Relaxed structures: Fm-3m TiN(100) on R-3m Bi2Se3(0001)

5 cells of TiN(100) on 3 of Bi2Se3(0001), with [001] along [1-210]; the film is strained by +1.8% and −2.0% in the plane and +0.3% along its normal. The learned potential PET-MAD placed the film on the substrate, for up to three pairs of terminations. DFT then relaxed up to 6 Å on each side of the interface, with the rest of the substrate held and the rest of the film rigid, and the same atoms of each slab alone.

The interface (18 Bi, 30 N, 27 Se and 30 Ti atoms), relaxed in r2SCAN+rVV10:
105
Lattice="4.1476 0 0 -2.0738 10.7757 0 0 0 53.76" pbc="T T F"
Se 0.008 0.007 6.934
Se 2.082 3.599 6.934
Se 0.008 7.191 6.934
Bi 2.08 1.204 8.473
Bi 0.006 4.795 8.473
Bi 2.08 8.387 8.473
Se 0.005 2.398 10.409
Se 2.079 5.99 10.409
Se 0.005 9.582 10.409
Bi 0 0 12.328
Bi 2.074 3.592 12.328
Bi 0 7.184 12.328
Se 2.074 1.197 13.887
Se 0 4.789 13.887
Se 2.074 8.381 13.887
Se 0 2.395 16.634
Se 2.074 5.986 16.634
Se 0 9.578 16.634
Bi 0 0 18.192
Bi 2.074 3.592 18.192
Bi 0 7.184 18.192
Se 2.074 1.197 20.128
Se 0 4.789 20.128
Se 2.074 8.381 20.128
Bi 0 2.395 22.063
Bi 2.074 5.986 22.063
Bi 0 9.578 22.063
Se 0 0 23.622
Se 2.074 3.592 23.622
Se 0 7.184 23.622
Se 2.074 1.197 26.369
Se 0 4.789 26.369
Se 2.074 8.381 26.369
Bi 0 2.395 27.927
Bi 2.074 5.986 27.927
Bi 0 9.578 27.927
Se 2.069 3.596 29.885
Se -0.006 7.194 29.891
Se 2.071 10.773 29.966
Bi 2.069 8.385 31.725
Bi 2.07 1.221 31.775
Bi -0.009 4.769 31.792
Se -0.01 9.595 33.291
Se -0.005 2.46 33.396
Se 2.064 5.884 33.392
N -0.025 0.842 36.204
Ti -0.023 3.009 36.221
N 2.05 3.018 36.175
N -0.024 5.196 36.172
Ti 2.049 5.213 36.217
N 2.048 7.372 36.215
Ti 2.05 0.851 36.306
Ti -0.026 7.357 36.312
N -0.026 9.492 36.27
Ti 2.048 9.492 36.334
Ti -0.025 0.892 38.331
N 2.05 0.883 38.301
N -0.023 3.033 38.273
Ti 2.05 3.049 38.298
Ti -0.025 5.166 38.299
N 2.048 5.18 38.271
N -0.025 7.332 38.304
Ti 2.049 7.322 38.336
N 2.049 9.495 38.321
Ti -0.026 9.494 38.36
Ti 2.048 0.877 40.401
Ti -0.025 3.03 40.389
N 2.049 3.03 40.446
N -0.025 5.182 40.446
Ti 2.049 5.181 40.39
Ti -0.025 7.334 40.402
Ti 2.049 9.495 40.41
N -0.025 0.876 40.459
N 2.048 7.337 40.461
N -0.025 9.494 40.474
N 2.049 0.872 42.54
N -0.025 3.027 42.54
N 2.049 5.183 42.54
N -0.025 7.338 42.54
N 2.049 9.493 42.54
Ti -0.026 0.873 42.57
Ti 2.047 3.028 42.57
Ti -0.026 5.183 42.57
Ti 2.047 7.338 42.57
Ti -0.026 9.493 42.57
N -0.026 0.871 44.672
Ti 2.047 0.871 44.652
Ti -0.027 3.026 44.652
N 2.048 3.026 44.672
N -0.026 5.181 44.672
Ti 2.047 5.182 44.652
Ti -0.027 7.337 44.652
N 2.048 7.336 44.672
N -0.026 9.492 44.672
Ti 2.047 9.492 44.652
Ti -0.025 0.87 46.654
Ti 2.049 3.025 46.654
Ti -0.025 5.18 46.654
Ti 2.049 7.335 46.654
Ti -0.025 9.491 46.654
N 2.049 0.874 46.84
N -0.024 3.029 46.84
N 2.049 5.184 46.84
N -0.024 7.339 46.84
N 2.049 9.494 46.84

The strained slab of Fm-3m TiN(100) alone (30 N and 30 Ti atoms), relaxed in r2SCAN+rVV10:
60
Lattice="4.1476 0 0 -2.0738 10.7757 0 0 0 24" pbc="T T F"
N -0.024 0.876 6.657
N 2.049 3.031 6.657
N -0.024 5.186 6.657
N 2.049 7.342 6.657
N -0.024 9.496 6.657
Ti 2.049 0.876 6.826
Ti -0.024 3.031 6.826
Ti 2.049 5.186 6.826
Ti -0.024 7.341 6.826
Ti 2.049 9.496 6.826
Ti -0.025 0.876 8.838
N 2.049 0.876 8.809
N -0.024 3.032 8.809
Ti 2.05 3.031 8.838
Ti -0.024 5.187 8.838
N 2.05 5.186 8.809
N -0.024 7.342 8.809
Ti 2.049 7.341 8.838
Ti -0.024 9.498 8.838
N 2.05 9.497 8.809
Ti 2.05 0.876 10.902
Ti -0.024 3.031 10.902
Ti 2.05 5.187 10.902
Ti -0.024 7.342 10.902
Ti 2.05 9.497 10.902
N -0.024 0.877 10.963
N 2.05 3.032 10.963
N -0.024 5.187 10.963
N 2.05 7.342 10.963
N -0.024 9.497 10.963
N 2.05 0.877 13.044
N -0.024 3.032 13.044
N 2.05 5.187 13.044
N -0.024 7.342 13.044
N 2.05 9.497 13.044
Ti -0.025 0.877 13.074
Ti 2.049 3.032 13.074
Ti -0.025 5.188 13.074
Ti 2.049 7.343 13.074
Ti -0.025 9.498 13.074
N -0.024 0.875 15.176
Ti 2.048 0.876 15.156
Ti -0.026 3.031 15.156
N 2.05 3.031 15.176
N -0.024 5.186 15.176
Ti 2.048 5.186 15.156
Ti -0.026 7.341 15.156
N 2.05 7.341 15.176
N -0.024 9.496 15.176
Ti 2.048 9.496 15.156
Ti -0.024 0.875 17.159
Ti 2.05 3.03 17.159
Ti -0.024 5.185 17.159
Ti 2.05 7.34 17.159
Ti -0.024 9.495 17.159
N 2.051 0.878 17.344
N -0.023 3.033 17.344
N 2.051 5.188 17.344
N -0.023 7.343 17.344
N 2.051 9.499 17.344
